Relaxed point defects in SrCaO2 (Pnma)

Each is one defect in a periodic cell, named by the atoms that it adds and removes. Nearby atoms may have rearranged, and its site needn't be the most stable one. Unless it was free, the lattice is the bulk crystal's, which may come from another functional.

One interstitial O atom (Ca24O49Sr24, charge -2), loosely relaxed in r2SCAN:
97
Lattice="-12.1494 0 0 -6.0747 -10.5234 0 -6.0747 0 11.855" pbc="T T T"
O -7.586 -9.66 0.135
O -13.732 -9.639 0.115
O -7.623 -6.165 0.145
O -13.697 -6.116 0.144
O -13.659 -2.622 0.134
O -7.658 -2.641 0.115
Ca -14.612 -7.864 1.291
Ca -8.567 -7.929 1.268
Ca -14.643 -4.353 1.27
Ca -8.538 -4.418 1.289
Ca -8.52 -0.878 1.304
Ca -2.503 -0.879 1.259
Sr -11.59 -9.672 1.659
Sr -17.67 -9.623 1.732
Sr -11.584 -6.187 1.694
Sr -5.511 -6.091 1.692
Sr -11.594 -2.658 1.733
Sr -5.514 -2.608 1.652
O -13.079 -7.888 2.941
O -7.014 -7.913 2.905
O -13.086 -4.372 2.902
O -7.004 -4.395 2.941
O -13.085 -0.881 2.888
O -16.133 -7.866 3.039
O -10.055 -4.407 3.039
O -10.055 -0.877 3.032
O -7 -0.882 2.96
O -3.985 -0.877 3.047
O -10.057 -7.909 3.051
O -16.133 -4.366 3.051
Sr -8.666 -9.658 4.277
Sr -14.706 -9.639 4.288
Sr -8.647 -6.152 4.284
Sr -14.721 -6.122 4.281
Sr -14.739 -2.621 4.278
Sr -8.631 -2.638 4.295
Ca -11.686 -0.877 4.628
Ca -11.69 -7.974 4.73
Ca -17.765 -7.817 4.656
Ca -11.688 -4.459 4.655
Ca -5.616 -4.304 4.73
Ca -5.618 -0.877 4.768
O -16.939 -9.606 5.786
O -10.865 -2.669 5.786
O -10.745 -9.683 5.879
O -10.844 -6.214 5.852
O -16.918 -6.064 5.852
O -4.67 -2.593 5.88
O -13.767 -7.957 6.021
O -7.619 -7.832 5.984
O -13.692 -4.446 5.984
O -7.69 -4.319 6.024
O -13.653 -0.877 5.986
O -7.725 -0.872 6.043
Ca -18.982 -9.599 7.2
Ca -12.906 -2.678 7.199
Ca -12.976 -6.232 7.352
Ca -19.052 -6.048 7.351
Sr -10.021 -0.878 7.417
Sr -16.031 -7.81 7.48
Sr -9.958 -4.468 7.476
Ca -13.182 -9.693 7.59
Sr -9.849 -7.994 7.613
Sr -15.923 -4.285 7.612
Ca -7.11 -2.579 7.59
Sr -15.896 -0.876 7.648
O -20.428 -9.871 8.85
O -17.342 -9.668 8.837
O -11.266 -2.613 8.837
O -20.372 -6.877 8.927
O -17.355 -6.173 8.934
O -11.28 -6.105 8.936
O -14.296 -5.399 8.926
O -14.352 -2.404 8.85
O -11.378 -9.63 9.035
O -14.376 -8.357 9.04
O -8.298 -3.92 9.039
O -17.452 -2.65 9.033
O -8.322 -0.877 9.048
Sr -18.699 -8.006 10.245
Sr -12.624 -4.274 10.248
Sr -12.709 -0.878 10.155
Ca -15.577 -9.723 10.389
Sr -12.519 -7.762 10.397
Sr -18.591 -4.518 10.396
Ca -9.5 -2.549 10.387
Ca -15.611 -6.292 10.475
Ca -9.538 -5.991 10.477
Sr -6.418 -0.877 10.484
Ca -21.779 -9.583 10.595
Ca -15.704 -2.699 10.594
O -16.606 -7.972 11.794
O -22.608 -7.802 11.808
O -16.534 -4.479 11.807
O -10.529 -4.309 11.792
O -16.497 -0.88 11.813
O -10.548 -0.876 11.777

One interstitial O atom (Ca24O49Sr24, charge -1, atomic moments summing to 0.9 μB), relaxed in r2SCAN:
97
Lattice="-12.1494 0 0 -6.0747 -10.5234 0 -6.0747 0 11.855" pbc="T T T"
O -7.589 -9.66 0.128
O -13.727 -9.644 0.109
O -7.622 -6.158 0.132
O -13.696 -6.122 0.132
O -13.661 -2.622 0.129
O -7.651 -2.638 0.108
Ca -14.606 -7.867 1.292
Ca -8.56 -7.925 1.27
Ca -14.636 -4.355 1.271
Ca -8.532 -4.413 1.293
Ca -8.518 -0.88 1.307
Ca -2.501 -0.879 1.262
Sr -11.592 -9.67 1.669
Sr -17.674 -9.623 1.739
Sr -11.589 -6.186 1.701
Sr -5.514 -6.094 1.702
Sr -11.597 -2.657 1.742
Sr -5.517 -2.61 1.668
O -13.081 -7.889 2.944
O -7.013 -7.903 2.905
O -13.087 -4.382 2.905
O -7.006 -4.396 2.944
O -13.088 -0.88 2.89
O -16.131 -7.865 3.036
O -10.059 -7.906 3.047
O -16.135 -4.368 3.048
O -10.057 -4.411 3.037
O -10.057 -0.874 3.032
O -7.002 -0.881 2.961
O -3.989 -0.876 3.044
Sr -8.665 -9.656 4.277
Sr -14.708 -9.64 4.292
Sr -8.648 -6.155 4.278
Sr -14.722 -6.122 4.278
Sr -14.74 -2.621 4.277
Sr -8.636 -2.637 4.289
Ca -11.686 -0.877 4.628
Ca -11.691 -7.974 4.72
Ca -17.763 -7.819 4.65
Ca -11.688 -4.457 4.651
Ca -5.617 -4.304 4.72
Ca -5.621 -0.877 4.761
O -16.943 -9.605 5.791
O -10.868 -2.671 5.792
O -10.747 -9.683 5.878
O -10.863 -6.214 5.862
O -16.937 -6.062 5.862
O -4.673 -2.594 5.878
O -13.761 -7.957 6.033
O -7.617 -7.831 5.99
O -13.692 -4.445 5.99
O -7.688 -4.317 6.033
O -13.657 -0.877 5.991
O -7.716 -0.877 6.05
Ca -18.974 -9.601 7.189
Ca -12.898 -2.675 7.19
Ca -12.959 -6.223 7.326
Ca -19.032 -6.053 7.324
Sr -10.027 -0.876 7.414
Sr -16.044 -7.815 7.467
Sr -9.972 -4.464 7.467
Ca -13.169 -9.692 7.57
Sr -9.878 -7.992 7.586
Sr -15.952 -4.286 7.587
Ca -7.093 -2.586 7.572
Sr -15.924 -0.876 7.621
O -17.341 -9.662 8.844
O -11.265 -2.616 8.844
O -20.431 -9.858 8.85
O -20.372 -6.887 8.921
O -17.352 -6.168 8.937
O -11.278 -6.113 8.938
O -14.298 -5.389 8.922
O -14.355 -2.413 8.851
O -11.372 -9.63 9.027
O -14.38 -8.327 9.042
O -8.304 -3.953 9.042
O -17.445 -2.649 9.028
O -8.321 -0.879 9.042
Sr -12.679 -0.877 10.18
Sr -18.671 -8 10.271
Sr -12.597 -4.28 10.268
Ca -15.585 -9.723 10.408
Sr -12.51 -7.774 10.409
Sr -18.582 -4.507 10.408
Ca -9.509 -2.555 10.409
Ca -15.623 -6.286 10.498
Ca -9.549 -5.994 10.5
Sr -6.419 -0.878 10.482
Ca -21.784 -9.594 10.608
Ca -15.707 -2.688 10.607
O -16.598 -7.975 11.788
O -22.598 -7.804 11.802
O -16.523 -4.477 11.803
O -10.524 -4.305 11.787
O -16.503 -0.88 11.819
O -10.55 -0.878 11.765
